Relaxed structures from a DFT study of the reaction O-Hf(NEtMe)3* + H2O → O-Hf(NEtMe)2(OH)* + HNEtMe (co-reactant's ligand exchange; following O-H* + Hf(NEtMe)4 → O-Hf(NEtMe)3* + HNEtMe; the grafted Hf is bonded to one O and one OH of the surface) on hydroxylated hexagonal La2O3(0001), with 10.0 OH per nm²

They can include metastable forms and reference structures, such as a clean host or a free molecule. Learned potentials proposed many of the starting structures, and made any amorphous part.

A slab (C9H37HfLa36N3O61), relaxed in r2SCAN+rVV10 with the first 45 atoms held:
147
Lattice="11.7859 0 0 -5.893 10.2069 0 0 0 30" pbc="T T F"
O 1.963 1.134 6
O 5.891 1.134 6
O 9.82 1.134 6
O -0.001 4.536 6
O 3.927 4.536 6
O 7.856 4.536 6
O -1.966 7.938 6
O 1.963 7.938 6
O 5.891 7.938 6
La -0.001 2.267 6.603
La 3.928 2.267 6.603
La 7.856 2.267 6.603
La -1.965 5.67 6.603
La 1.963 5.67 6.603
La 5.892 5.67 6.603
La -3.93 9.072 6.603
La -0.001 9.072 6.603
La 3.928 9.072 6.603
O 3.926 0 8.106
O 7.855 0 8.106
O 11.784 0 8.106
O 1.962 3.402 8.106
O 5.891 3.402 8.106
O 9.82 3.402 8.106
O -0.002 6.805 8.106
O 3.926 6.805 8.106
O 7.855 6.805 8.106
La 1.96 1.131 9.585
La 5.888 1.131 9.585
La 9.817 1.131 9.585
La -0.005 4.533 9.585
La 3.924 4.533 9.585
La 7.853 4.533 9.585
La -1.969 7.936 9.585
La 1.96 7.936 9.585
La 5.888 7.936 9.585
O -0.004 2.265 10.241
O 3.924 2.265 10.241
O 7.853 2.265 10.241
O -1.968 5.668 10.241
O 1.96 5.668 10.241
O 5.889 5.668 10.241
O -3.933 9.07 10.241
O -0.004 9.07 10.241
O 3.924 9.07 10.241
O 5.905 1.047 12.011
O 9.877 1.131 12.023
O 5.89 7.941 11.989
O 1.881 1.207 12.059
O 4.002 4.592 12.054
O 7.827 4.569 12.118
O -1.961 7.92 12.107
O 1.896 7.861 12.144
O -0.012 4.548 12.282
La -0.018 9.072 12.644
La 3.937 2.248 12.687
La 7.89 2.207 12.677
La 5.903 5.769 12.724
La -3.989 9.139 12.742
La -0.041 2.224 12.819
La 2.053 5.607 12.768
La -2.042 5.667 12.764
La 3.935 9.064 12.767
O 5.974 2.774 14.167
O 5.651 9.911 14.244
O -4.001 7.383 14.345
O 8.131 0.124 14.45
O 3.65 0.341 14.369
O 9.332 3.092 14.361
O 2.748 3.345 14.42
O 4.005 7.13 14.427
H 5.909 3.66 14.621
O -0.109 8.688 14.98
O 5.994 5.16 15.127
O -1.793 5.76 15.138
O 1.615 5.856 15.119
O 0.177 2.341 15.356
La 5.895 0.82 15.672
La 9.913 1.238 15.749
La 5.926 7.849 15.738
La 2.278 1.503 15.901
La 8.099 4.489 15.897
La 3.77 4.876 15.884
La 1.88 8.002 15.918
La -2.128 7.99 15.954
La -0.029 4.608 16.164
O 4.457 2.63 16.71
O 7.64 2.179 16.769
O -4.333 9.487 16.773
O 3.963 9.242 16.935
O -0.199 6.896 17.225
O 7.971 6.536 17.288
O -1.58 10.034 17.348
O -1.77 3.441 17.378
O 1.956 3.869 17.49
O 5.007 6.404 17.612
H 7.341 2.064 17.691
H 4.532 2.553 17.668
H -4.024 9.401 17.682
O 1.087 9.672 17.68
H 4.116 8.893 17.82
H 1.949 10.041 17.899
H 5.818 6.123 18.046
O 2.616 6.64 17.995
H 3.626 6.524 18.123
H -0.148 7.228 18.14
H 9.655 3.234 18.244
H 2.182 5.791 18.182
H -3.676 6.612 18.238
H 2.114 3.499 18.363
H 2.414 1.198 18.602
Hf -0.611 10.035 19.027
H -1.657 5.825 19.138
H 6.279 3.666 19.295
H 8.377 0.738 19.473
N 6.443 1.561 19.554
H 0.231 0.911 19.669
C 2.392 1.128 19.696
H 8.335 2.477 19.736
H 4.763 2.821 19.683
H -4.781 9.58 19.753
C 5.838 2.838 19.885
C 7.827 1.529 20.003
N -0.424 8.189 19.989
C 1.103 0.41 20.102
N 3.618 0.507 20.112
H 2.332 2.17 20.076
H 1.66 8.421 20.145
C -1.591 5.969 20.219
H 1.134 6.767 20.348
H -2.467 7.939 20.253
H -0.704 5.437 20.57
C -1.537 7.456 20.575
C 0.855 7.808 20.562
H -2.459 5.497 20.69
H 5.947 3.117 20.943
H 0.977 0.395 21.185
C 3.807 0.586 21.549
C 8.007 1.294 21.503
H -1.511 7.552 21.675
H 0.863 7.93 21.658
H 4.799 0.213 21.824
H 7.605 0.318 21.782
H 9.065 1.321 21.779
H 3.735 1.624 21.916
H 7.489 2.053 22.091
H -2.815 10.195 22.115

A slab (C9H37HfLa36N3O61), relaxed in r2SCAN+rVV10 with the first 45 atoms held:
147
Lattice="11.7859 0 0 -5.893 10.2069 0 0 0 30" pbc="T T F"
O 1.963 1.134 6
O 5.891 1.134 6
O 9.82 1.134 6
O -0.001 4.536 6
O 3.927 4.536 6
O 7.856 4.536 6
O -1.966 7.938 6
O 1.963 7.938 6
O 5.891 7.938 6
La -0.001 2.267 6.603
La 3.928 2.267 6.603
La 7.856 2.267 6.603
La -1.965 5.67 6.603
La 1.963 5.67 6.603
La 5.892 5.67 6.603
La -3.93 9.072 6.603
La -0.001 9.072 6.603
La 3.928 9.072 6.603
O 3.926 0 8.106
O 7.855 0 8.106
O 11.784 0 8.106
O 1.962 3.402 8.106
O 5.891 3.402 8.106
O 9.82 3.402 8.106
O -0.002 6.805 8.106
O 3.926 6.805 8.106
O 7.855 6.805 8.106
La 1.96 1.131 9.585
La 5.888 1.131 9.585
La 9.817 1.131 9.585
La -0.005 4.533 9.585
La 3.924 4.533 9.585
La 7.853 4.533 9.585
La -1.969 7.936 9.585
La 1.96 7.936 9.585
La 5.888 7.936 9.585
O -0.004 2.265 10.241
O 3.924 2.265 10.241
O 7.853 2.265 10.241
O -1.968 5.668 10.241
O 1.96 5.668 10.241
O 5.889 5.668 10.241
O -3.933 9.07 10.241
O -0.004 9.07 10.241
O 3.924 9.07 10.241
O 5.902 1.04 12.015
O 1.891 1.155 12.035
O 9.894 1.185 12.048
O 5.887 7.937 11.973
O 3.977 4.575 12.088
O 7.81 4.589 12.087
O -1.948 7.88 12.148
O 1.918 7.898 12.114
O -0.016 4.559 12.27
La -0.015 9.063 12.641
La 3.914 2.214 12.673
La 7.873 2.238 12.67
La 2.038 5.644 12.739
La 5.886 5.774 12.716
La 3.967 9.111 12.749
La 0.021 2.232 12.821
La -2.051 5.629 12.8
La -3.991 9.097 12.773
O 5.897 2.798 14.138
O 5.845 9.909 14.202
O 2.547 3.197 14.33
O 3.984 7.233 14.336
O 3.64 0.221 14.403
O 8.171 0.22 14.43
O 9.216 3.262 14.356
O -4.062 7.263 14.412
H 5.881 3.68 14.604
O 0.015 8.692 14.982
O 5.864 5.168 15.124
O 1.651 5.825 15.098
O -1.77 5.861 15.24
O 0.036 2.377 15.379
La 5.934 0.837 15.657
La 5.846 7.844 15.736
La 2.106 1.393 15.847
La 9.772 1.417 15.767
La 3.691 4.686 15.802
La 8.03 4.685 15.903
La 2.04 7.979 15.902
La -1.999 8.103 15.952
La -0.016 4.661 16.228
O 4.345 2.485 16.648
O 7.577 2.353 16.73
O -4.194 9.308 16.786
O 4.111 9.481 16.953
O 3.85 6.632 17.293
O 0.154 6.915 17.286
O 1.901 3.59 17.38
O -1.885 3.716 17.435
O -1.314 10 17.394
H 4.304 2.268 17.586
O 6.997 6.309 17.55
O 1.347 9.745 17.603
H 7.284 2.188 17.653
H -4.002 9.182 17.723
H 4.223 9.045 17.804
H 2.243 10.057 17.777
H 6.234 6.072 18.087
H 3.645 6.63 18.233
H -3.562 6.83 18.206
H 0.162 7.286 18.188
H 9.525 3.393 18.259
H 2.127 3.5 18.31
O -2.641 7.269 18.329
H 2.618 0.758 18.715
H -2.037 6.614 18.691
Hf -0.294 10.004 19.041
H 8.621 1.022 19.276
H 6.305 3.73 19.336
N 6.617 1.634 19.466
H 4.849 2.758 19.648
H 2.355 8.547 19.618
H -0.632 5.65 19.663
H 0.55 0.033 19.831
C 2.623 0.689 19.81
H 8.407 2.7 19.762
H 1.93 6.839 19.759
C 8.003 1.68 19.906
C 5.916 2.841 19.868
H -4.148 8.918 19.891
N 0.315 8.219 20.004
N 3.954 0.309 20.212
H 2.373 1.698 20.194
C 1.709 7.846 20.154
C -4.376 9.929 20.241
C -0.489 5.936 20.711
H -1.57 7.802 20.762
H 5.997 3.056 20.944
C -0.543 7.455 20.903
H 0.472 5.521 21.02
H 2.023 7.849 21.211
H -1.264 5.45 21.308
H -4.472 9.892 21.327
C 8.22 1.282 21.366
H 7.911 0.246 21.524
C 4.168 0.47 21.637
H 9.273 1.374 21.648
H 5.22 0.288 21.886
H 3.922 1.49 21.977
H 7.635 1.914 22.037
H -0.279 7.667 21.954
H -2.317 9.979 22.246

A slab (C9H37HfLa36N3O61), relaxed in r2SCAN+rVV10 with the first 45 atoms held:
147
Lattice="11.7859 0 0 -5.893 10.2069 0 0 0 30" pbc="T T F"
O 1.963 1.134 6
O 5.891 1.134 6
O 9.82 1.134 6
O -0.001 4.536 6
O 3.927 4.536 6
O 7.856 4.536 6
O -1.966 7.938 6
O 1.963 7.938 6
O 5.891 7.938 6
La -0.001 2.267 6.603
La 3.928 2.267 6.603
La 7.856 2.267 6.603
La -1.965 5.67 6.603
La 1.963 5.67 6.603
La 5.892 5.67 6.603
La -3.93 9.072 6.603
La -0.001 9.072 6.603
La 3.928 9.072 6.603
O 3.926 0 8.106
O 7.855 0 8.106
O 11.784 0 8.106
O 1.962 3.402 8.106
O 5.891 3.402 8.106
O 9.82 3.402 8.106
O -0.002 6.805 8.106
O 3.926 6.805 8.106
O 7.855 6.805 8.106
La 1.96 1.131 9.585
La 5.888 1.131 9.585
La 9.817 1.131 9.585
La -0.005 4.533 9.585
La 3.924 4.533 9.585
La 7.853 4.533 9.585
La -1.969 7.936 9.585
La 1.96 7.936 9.585
La 5.888 7.936 9.585
O -0.004 2.265 10.241
O 3.924 2.265 10.241
O 7.853 2.265 10.241
O -1.968 5.668 10.241
O 1.96 5.668 10.241
O 5.889 5.668 10.241
O -3.933 9.07 10.241
O -0.004 9.07 10.241
O 3.924 9.07 10.241
O 5.907 1.037 12.024
O 1.887 1.183 12.045
O 9.889 1.155 12.04
O 5.887 7.936 11.96
O 3.993 4.579 12.069
O 7.823 4.575 12.104
O -1.954 7.902 12.103
O 1.9 7.88 12.135
O -0.025 4.567 12.276
La 3.927 2.229 12.674
La 7.883 2.224 12.665
La 2.048 5.619 12.741
La 5.903 5.778 12.724
La -0.028 9.057 12.656
La 3.961 9.078 12.74
La -0.006 2.249 12.803
La -2.064 5.672 12.805
La -3.986 9.105 12.756
O 5.943 2.811 14.157
O 5.781 9.859 14.234
O 9.293 3.17 14.338
O 2.597 3.266 14.337
O 3.994 7.166 14.326
O -4.069 7.253 14.265
O 8.137 0.114 14.426
O 3.67 0.3 14.391
H 5.884 3.68 14.635
O -0.083 8.624 15.007
O 1.627 5.829 15.11
O 5.897 5.186 15.194
O -1.778 5.816 15.239
O 0.095 2.343 15.343
La 5.912 0.788 15.635
La 9.849 1.3 15.731
La 5.914 7.811 15.708
La 2.167 1.426 15.841
La 3.707 4.732 15.821
La 2.003 7.975 15.828
La 8.054 4.545 15.892
La -2.054 7.976 16.14
La -0.022 4.603 16.191
O 4.39 2.503 16.647
O 7.61 2.231 16.728
O -4.222 9.398 16.792
O 4.087 9.441 16.972
O 7.669 6.525 17.185
O 3.852 6.721 17.294
O -0.005 6.883 17.322
O -1.821 3.522 17.393
O 1.924 3.627 17.391
O -1.263 9.99 17.44
H 4.371 2.305 17.589
H 4.102 8.728 17.624
O 1.4 9.677 17.615
H 7.369 2.053 17.658
H -4.11 9.23 17.734
H 2.332 9.927 17.722
H 7.81 6.875 18.072
H 9.59 3.234 18.229
H 3.79 6.565 18.241
H 0.135 7.157 18.243
H 2.122 3.524 18.326
H 2.773 0.758 18.69
O -2.645 7.905 19.017
Hf -0.169 9.906 19.036
H 6.283 3.606 19.332
H 8.651 0.929 19.384
H -2.188 7.16 19.422
N 6.646 1.526 19.551
H 2.483 8.567 19.576
H -2.414 8.713 19.589
H 4.851 2.613 19.66
H -0.845 5.732 19.696
H 2.095 6.851 19.666
C 2.772 0.785 19.786
H 8.421 2.624 19.803
H 0.608 0.83 19.852
C 5.913 2.728 19.893
C 8.031 1.606 19.99
H -4.602 9.415 20.047
H 2.852 1.849 20.081
C 1.889 7.833 20.126
N 0.477 8.184 20.11
N 3.952 0.056 20.225
C 1.429 0.263 20.3
H 0.608 5.397 20.617
C -0.373 5.873 20.675
H 5.97 2.984 20.961
C -0.255 7.354 21.056
H -1.255 7.77 21.201
H 2.281 7.794 21.155
H 1.347 0.36 21.384
H -0.958 5.331 21.422
C 8.245 1.266 21.464
C 4.151 0.183 21.663
H 7.939 0.235 21.657
H 9.295 1.374 21.746
H -0.759 10.002 21.946
H 4.11 1.237 21.98
H 0.229 7.407 22.047
H 7.653 1.919 22.108
H -2.489 9.844 22.257

A slab (C9H37HfLa36N3O61), relaxed in r2SCAN+rVV10 with the first 45 atoms held:
147
Lattice="11.7859 0 0 -5.893 10.2069 0 0 0 30" pbc="T T F"
O 1.963 1.134 6
O 5.892 1.134 6
O 9.82 1.134 6
O -0.001 4.536 6
O 3.927 4.536 6
O 7.856 4.536 6
O -1.966 7.938 6
O 1.963 7.938 6
O 5.892 7.938 6
La -0.001 2.267 6.603
La 3.928 2.267 6.603
La 7.856 2.267 6.603
La -1.965 5.67 6.603
La 1.963 5.67 6.603
La 5.892 5.67 6.603
La -3.93 9.072 6.603
La -0.001 9.072 6.603
La 3.928 9.072 6.603
O 3.926 0 8.106
O 7.855 0 8.106
O 11.784 0 8.106
O 1.962 3.402 8.106
O 5.891 3.402 8.106
O 9.82 3.402 8.106
O -0.002 6.805 8.106
O 3.926 6.805 8.106
O 7.855 6.805 8.106
La 1.96 1.131 9.585
La 5.888 1.131 9.585
La 9.817 1.131 9.585
La -0.005 4.533 9.585
La 3.924 4.533 9.585
La 7.853 4.533 9.585
La -1.969 7.936 9.585
La 1.96 7.936 9.585
La 5.888 7.936 9.585
O -0.004 2.265 10.241
O 3.924 2.265 10.241
O 7.853 2.265 10.241
O -1.968 5.668 10.241
O 1.96 5.668 10.241
O 5.889 5.668 10.241
O -3.933 9.07 10.241
O -0.004 9.07 10.241
O 3.924 9.07 10.241
O 5.904 1.056 12.035
O 1.889 1.172 12.038
O 9.884 1.16 12.035
O 5.889 7.91 11.99
O 3.992 4.592 12.079
O 7.813 4.588 12.101
O -1.947 7.902 12.106
O 1.902 7.887 12.108
O -0.014 4.548 12.252
La 3.918 2.233 12.68
La 7.881 2.231 12.677
La 2.034 5.633 12.743
La 5.895 5.748 12.729
La -3.97 9.11 12.737
La -0.019 9.07 12.654
La 3.936 9.088 12.729
La -0.001 2.232 12.818
La -2.039 5.651 12.783
O 5.921 2.909 14.147
O 5.771 9.875 14.183
O 2.588 3.249 14.344
O 9.278 3.189 14.347
O 8.127 0.188 14.407
O 3.678 0.296 14.363
O 3.959 7.178 14.35
O -3.985 7.323 14.371
H 5.904 3.722 14.705
O -0.045 8.656 14.987
O 1.609 5.821 15.084
O -1.729 5.791 15.158
O 0.09 2.314 15.35
O 5.939 5.296 15.34
La 5.913 0.803 15.638
La 5.875 7.918 15.62
La 9.814 1.333 15.754
La 3.699 4.739 15.812
La 2.186 1.419 15.868
La 8.102 4.59 15.916
La 1.974 7.946 15.924
La -2.055 7.987 16.003
La -0.008 4.594 16.194
O 4.411 2.524 16.642
O 7.59 2.266 16.715
O -4.212 9.356 16.727
O 4.031 9.362 16.894
O -0.014 6.869 17.279
O -1.807 3.479 17.382
O 1.923 3.578 17.365
O -1.388 9.971 17.37
O 3.424 6.451 17.523
H 7.301 2.112 17.641
H 4.396 2.387 17.596
O -3.522 6.424 17.561
O 1.272 9.685 17.636
H 4.315 8.982 17.735
H -4.236 9.191 17.676
H 2.172 9.982 17.814
H 9.607 3.256 18.239
H 5.037 6.825 18.184
H 6.671 6.862 18.174
H -0.018 7.232 18.185
O 5.839 7.397 18.214
H 2.16 3.495 18.293
H 2.845 6.27 18.272
H -3.005 6.243 18.354
H 2.564 0.894 18.609
Hf -0.387 10.011 19.026
H 8.578 0.942 19.279
H 6.324 3.707 19.275
H -1.248 5.775 19.382
N 6.59 1.607 19.472
H 0.428 0.407 19.724
C 2.55 0.871 19.705
H 8.408 2.631 19.738
H 4.856 2.782 19.666
C 5.932 2.846 19.85
H 2.076 8.324 19.757
H -4.415 9.191 19.842
C 7.98 1.624 19.901
H 1.505 6.666 19.94
H 2.38 1.913 20.046
N -0.01 8.171 19.984
N 3.842 0.402 20.136
C 1.359 0.025 20.155
C 1.333 7.705 20.269
C -1.115 5.953 20.454
H -1.984 7.92 20.571
H -0.218 5.41 20.76
C -1.014 7.449 20.759
H 6.05 3.097 20.914
H -1.96 5.513 20.99
H 1.249 0.033 21.241
H 1.56 7.732 21.347
C 8.195 1.243 21.366
H 7.876 0.212 21.538
C 4.039 0.556 21.564
H 9.249 1.325 21.646
H 5.072 0.309 21.835
H -0.816 7.566 21.839
H 3.854 1.592 21.895
H 7.617 1.89 22.028
H -2.502 10.109 22.164

A slab (C9H35HfLa36N3O60), relaxed in r2SCAN+rVV10 with the first 45 atoms held:
144
Lattice="11.7859 0 0 -5.893 10.2069 0 0 0 30" pbc="T T F"
O 1.963 1.134 6
O 5.892 1.134 6
O 9.82 1.134 6
O -0.001 4.536 6
O 3.927 4.536 6
O 7.856 4.536 6
O -1.966 7.938 6
O 1.963 7.938 6
O 5.892 7.938 6
La -0.001 2.267 6.603
La 3.928 2.267 6.603
La 7.856 2.267 6.603
La -1.965 5.67 6.603
La 1.963 5.67 6.603
La 5.892 5.67 6.603
La -3.93 9.072 6.603
La -0.001 9.072 6.603
La 3.928 9.072 6.603
O 3.926 0 8.106
O 7.855 0 8.106
O 11.784 0 8.106
O 1.962 3.402 8.106
O 5.891 3.402 8.106
O 9.82 3.402 8.106
O -0.002 6.805 8.106
O 3.926 6.805 8.106
O 7.855 6.805 8.106
La 1.96 1.131 9.585
La 5.888 1.131 9.585
La 9.817 1.131 9.585
La -0.005 4.533 9.585
La 3.924 4.533 9.585
La 7.853 4.533 9.585
La -1.969 7.936 9.585
La 1.96 7.936 9.585
La 5.888 7.936 9.585
O -0.004 2.265 10.241
O 3.924 2.265 10.241
O 7.853 2.265 10.241
O -1.968 5.668 10.241
O 1.96 5.668 10.241
O 5.889 5.668 10.241
O -3.933 9.07 10.241
O -0.004 9.07 10.241
O 3.924 9.07 10.241
O 5.903 1.047 12.022
O 1.884 1.18 12.046
O 9.888 1.158 12.044
O 5.891 7.927 11.968
O 3.996 4.583 12.073
O 7.813 4.578 12.101
O -1.956 7.901 12.121
O 1.906 7.88 12.125
O -0.015 4.56 12.261
La -0.018 9.064 12.648
La 3.923 2.229 12.676
La 7.879 2.224 12.674
La 2.05 5.626 12.746
La 5.894 5.773 12.735
La -0.006 2.247 12.808
La -2.053 5.65 12.779
La -3.995 9.112 12.752
La 3.956 9.076 12.75
O 5.923 2.828 14.163
O 5.757 9.847 14.238
O 9.272 3.178 14.349
O 2.608 3.268 14.338
O 4.02 7.148 14.321
O -4.04 7.318 14.343
O 8.134 0.147 14.43
O 3.663 0.28 14.385
H 5.908 3.682 14.667
O -0.051 8.658 14.979
O 1.648 5.84 15.112
O 5.946 5.213 15.249
O -1.762 5.799 15.174
O 0.1 2.349 15.333
La 5.903 0.795 15.655
La 9.845 1.311 15.738
La 5.89 7.834 15.732
La 3.725 4.741 15.815
La 2.175 1.44 15.859
La 8.092 4.561 15.921
La 1.985 7.981 15.89
La -2.086 8.006 15.961
La -0.008 4.626 16.194
O 7.608 2.231 16.734
O 4.405 2.513 16.671
O -4.287 9.432 16.762
O 4.047 9.425 16.944
O -0.02 6.902 17.239
O 7.91 6.612 17.286
O 3.846 6.692 17.32
O -1.804 3.509 17.384
O 1.942 3.645 17.38
O -1.432 9.938 17.394
H 4.368 2.372 17.623
O 1.254 9.668 17.641
H 7.317 2.088 17.659
H 4.073 8.818 17.692
H -4.066 9.286 17.688
H 2.124 10.05 17.806
H 7.875 6.639 18.247
H -0.03 7.232 18.155
H 9.648 3.269 18.252
H 2.122 3.536 18.318
H 3.739 6.542 18.264
H 2.538 0.882 18.679
Hf -0.404 9.972 19.036
H -1.685 6.032 19.232
H 8.562 0.9 19.309
H 6.295 3.663 19.291
N 6.571 1.565 19.492
H 4.833 2.732 19.69
H 1.513 6.629 19.741
H 2.091 8.293 19.674
H 0.423 0.254 19.764
C 2.531 0.797 19.772
H 8.391 2.586 19.777
H -4.357 9.077 19.819
C 7.959 1.579 19.931
C 5.91 2.801 19.869
N 0.019 8.146 19.992
N 3.835 0.341 20.181
H 2.33 1.813 20.168
H -0.362 5.363 20.185
C -1.259 5.985 20.238
C 1.368 7.636 20.167
C -4.526 10.097 20.18
C -0.953 7.386 20.772
H -1.884 7.961 20.804
H 6.032 3.054 20.933
H -1.972 5.477 20.893
H 1.643 7.578 21.232
H -4.633 10.046 21.265
C 8.16 1.183 21.394
H 7.832 0.152 21.552
C 4.048 0.49 21.608
H 9.212 1.257 21.684
H -0.602 7.297 21.814
H 5.081 0.233 21.867
H 3.874 1.527 21.943
H 7.581 1.826 22.058
H -2.493 10.047 22.214

A slab (C6H28HfLa36N2O61), relaxed in r2SCAN+rVV10 with the first 45 atoms held:
134
Lattice="11.7859 0 0 -5.893 10.2069 0 0 0 30" pbc="T T F"
O 1.963 1.134 6
O 5.891 1.134 6
O 9.82 1.134 6
O -0.001 4.536 6
O 3.927 4.536 6
O 7.856 4.536 6
O -1.966 7.938 6
O 1.963 7.938 6
O 5.891 7.938 6
La -0.001 2.267 6.603
La 3.928 2.267 6.603
La 7.856 2.267 6.603
La -1.965 5.67 6.603
La 1.963 5.67 6.603
La 5.892 5.67 6.603
La -3.93 9.072 6.603
La -0.001 9.072 6.603
La 3.928 9.072 6.603
O 3.926 0 8.106
O 7.855 0 8.106
O 11.784 0 8.106
O 1.962 3.402 8.106
O 5.891 3.402 8.106
O 9.82 3.402 8.106
O -0.002 6.805 8.106
O 3.926 6.805 8.106
O 7.855 6.805 8.106
La 1.96 1.131 9.585
La 5.888 1.131 9.585
La 9.817 1.131 9.585
La -0.005 4.533 9.585
La 3.924 4.533 9.585
La 7.853 4.533 9.585
La -1.969 7.936 9.585
La 1.96 7.936 9.585
La 5.888 7.936 9.585
O -0.004 2.265 10.241
O 3.924 2.265 10.241
O 7.853 2.265 10.241
O -1.968 5.668 10.241
O 1.96 5.668 10.241
O 5.889 5.668 10.241
O -3.933 9.07 10.241
O -0.004 9.07 10.241
O 3.924 9.07 10.241
O 5.896 7.949 11.943
O 5.865 1.039 12.001
O 1.893 1.173 12.047
O 9.891 1.199 12.025
O 3.956 4.571 12.105
O 7.754 4.551 12.095
O -1.884 7.87 12.14
O 0.009 4.545 12.249
O 1.951 7.903 12.158
La 3.907 2.229 12.685
La 7.832 2.194 12.697
La -2.07 5.607 12.719
La 5.866 5.796 12.738
La -3.945 9.064 12.685
La 0.018 9.08 12.707
La 4.001 9.133 12.721
La -0.017 2.25 12.794
La 2.037 5.637 12.797
O -5.636 9.946 14.2
O 5.81 2.678 14.263
O 9.165 3.221 14.347
O -4.036 7.097 14.254
O 4.112 7.348 14.283
O 3.67 0.058 14.364
O 8.189 0.203 14.36
O 2.461 3.198 14.354
H 5.824 3.575 14.686
O -1.622 5.834 15.04
O 0.089 8.619 15.091
O 5.788 5.151 15.181
O 1.752 5.86 15.217
La 1.817 1.157 15.549
O -0.128 2.391 15.495
La 8.017 4.73 15.753
La 5.958 7.773 15.783
La -2.079 7.998 15.757
La 2.294 8.105 15.822
La 5.779 0.747 15.902
La 9.518 1.461 15.938
La 3.651 4.553 15.979
La -0.029 4.644 16.194
O 7.186 2.631 16.726
O 4.497 9.512 16.726
O 3.836 2.157 16.828
O -4.071 9.332 16.851
O 4.155 6.666 17.15
O 1.795 10.145 17.226
O 7.892 6.558 17.274
O -2.02 3.633 17.372
H 4.2 9.342 17.627
O -1.187 9.483 17.578
H 7.374 2.491 17.66
O -0.952 6.584 17.71
H -3.56 9.344 17.67
H 3.819 1.911 17.76
O 1.881 4.503 17.769
H -1.825 6.273 17.989
H 3.771 6.819 18.02
H 1.59 6.436 18.18
H -3.97 6.941 18.152
O 1.546 7.413 18.19
H 1.69 10.054 18.197
H 9.515 3.741 18.294
H 1.946 4.052 18.614
Hf -0.218 8.329 18.788
H 5.756 1.337 19.098
H 8.297 1.733 19.332
H -3.92 8.841 19.803
N 0.738 9.859 19.916
C 6.332 1.065 19.993
H 7.267 3.034 19.981
C 7.555 1.985 20.099
H -0.965 5.635 20.192
N -1.448 7.671 20.317
H -2.694 5.926 20.4
C -1.689 6.293 20.68
C -3.714 8.593 20.849
H 5.676 1.285 20.856
H -1.824 9.619 20.924
H 1.557 8.289 21.044
H 8.049 1.888 21.067
H -4.146 7.612 21.056
C -2.208 8.611 21.118
C 1.442 9.377 21.091
H 2.454 9.793 21.196
H -4.235 9.321 21.476
H -1.592 6.141 21.767
H 0.894 9.604 22.02
H -2.041 8.419 22.193

A slab (C6H28HfLa36N2O61), relaxed in r2SCAN+rVV10 with the first 45 atoms held:
134
Lattice="11.7859 0 0 -5.893 10.2069 0 0 0 30" pbc="T T F"
O 1.963 1.134 6
O 5.891 1.134 6
O 9.82 1.134 6
O -0.001 4.536 6
O 3.927 4.536 6
O 7.856 4.536 6
O -1.966 7.938 6
O 1.963 7.938 6
O 5.891 7.938 6
La -0.001 2.267 6.603
La 3.928 2.267 6.603
La 7.856 2.267 6.603
La -1.965 5.67 6.603
La 1.963 5.67 6.603
La 5.892 5.67 6.603
La -3.93 9.072 6.603
La -0.001 9.072 6.603
La 3.928 9.072 6.603
O 3.926 0 8.106
O 7.855 0 8.106
O 11.784 0 8.106
O 1.962 3.402 8.106
O 5.891 3.402 8.106
O 9.82 3.402 8.106
O -0.002 6.805 8.106
O 3.926 6.805 8.106
O 7.855 6.805 8.106
La 1.96 1.131 9.585
La 5.888 1.131 9.585
La 9.817 1.131 9.585
La -0.005 4.533 9.585
La 3.924 4.533 9.585
La 7.853 4.533 9.585
La -1.969 7.936 9.585
La 1.96 7.936 9.585
La 5.888 7.936 9.585
O -0.004 2.265 10.241
O 3.924 2.265 10.241
O 7.853 2.265 10.241
O -1.968 5.668 10.241
O 1.96 5.668 10.241
O 5.889 5.668 10.241
O -3.933 9.07 10.241
O -0.004 9.07 10.241
O 3.924 9.07 10.241
O 5.897 7.949 11.942
O 5.865 1.04 12.002
O 1.894 1.173 12.048
O 9.89 1.2 12.024
O 7.753 4.547 12.095
O 3.957 4.568 12.105
O -1.883 7.871 12.139
O 1.95 7.904 12.156
O 0.009 4.546 12.254
La 3.908 2.229 12.688
La 7.832 2.192 12.699
La -2.073 5.608 12.718
La 5.866 5.796 12.739
La -3.945 9.063 12.684
La 0.018 9.081 12.708
La 4.002 9.133 12.72
La -0.018 2.249 12.794
La 2.04 5.638 12.796
O -4.041 7.095 14.249
O -5.635 9.943 14.198
O 5.809 2.664 14.276
O 9.165 3.22 14.348
O 4.112 7.344 14.278
O 3.668 0.061 14.371
O 8.198 0.199 14.36
O 2.46 3.199 14.359
H 5.821 3.564 14.692
O -1.629 5.835 15.034
O 0.091 8.627 15.092
O 5.785 5.143 15.182
O 1.756 5.864 15.212
La 1.815 1.154 15.55
O -0.129 2.384 15.49
La 8.016 4.725 15.755
La 5.956 7.771 15.776
La -2.079 8.001 15.761
La 2.295 8.108 15.819
La 5.772 0.743 15.919
La 9.517 1.459 15.942
La 3.649 4.554 15.987
La -0.028 4.64 16.17
O 7.197 2.624 16.736
O 4.499 9.51 16.719
O 3.831 2.155 16.839
O -4.082 9.326 16.845
O 4.16 6.665 17.153
O 1.808 10.146 17.224
O 7.907 6.561 17.271
O -2.013 3.643 17.369
H 4.2 9.345 17.62
O -1.187 9.449 17.597
H 7.38 2.461 17.668
O -0.948 6.577 17.685
H -3.614 9.308 17.688
H 3.801 1.928 17.775
O 1.868 4.515 17.767
H -1.824 6.255 17.944
H 3.78 6.829 18.022
H 1.608 6.433 18.178
H -3.97 6.931 18.153
O 1.558 7.41 18.193
H 1.659 10.041 18.187
H 9.548 3.784 18.293
H 1.894 4.082 18.623
Hf -0.213 8.288 18.805
H 5.854 1.327 18.901
C 6.335 1.085 19.857
H 7.296 1.641 19.876
H -3.423 9.312 19.897
N 0.695 9.868 19.89
H -1.011 5.487 19.981
H -2.718 5.888 20.216
N -1.335 7.523 20.383
C -1.69 6.129 20.548
H -4.072 7.837 20.638
C -3.477 8.735 20.825
H 4.442 1.212 20.905
H 5.37 2.718 20.911
H 1.875 8.436 20.87
H 2.537 10.074 20.925
C 5.448 1.63 20.976
C 1.601 9.492 20.96
C -2.066 8.381 21.299
H -1.499 9.305 21.44
H -1.625 5.826 21.604
H -4.013 9.337 21.565
H 5.848 1.386 21.962
H 1.172 9.626 21.964
H -2.131 7.9 22.289
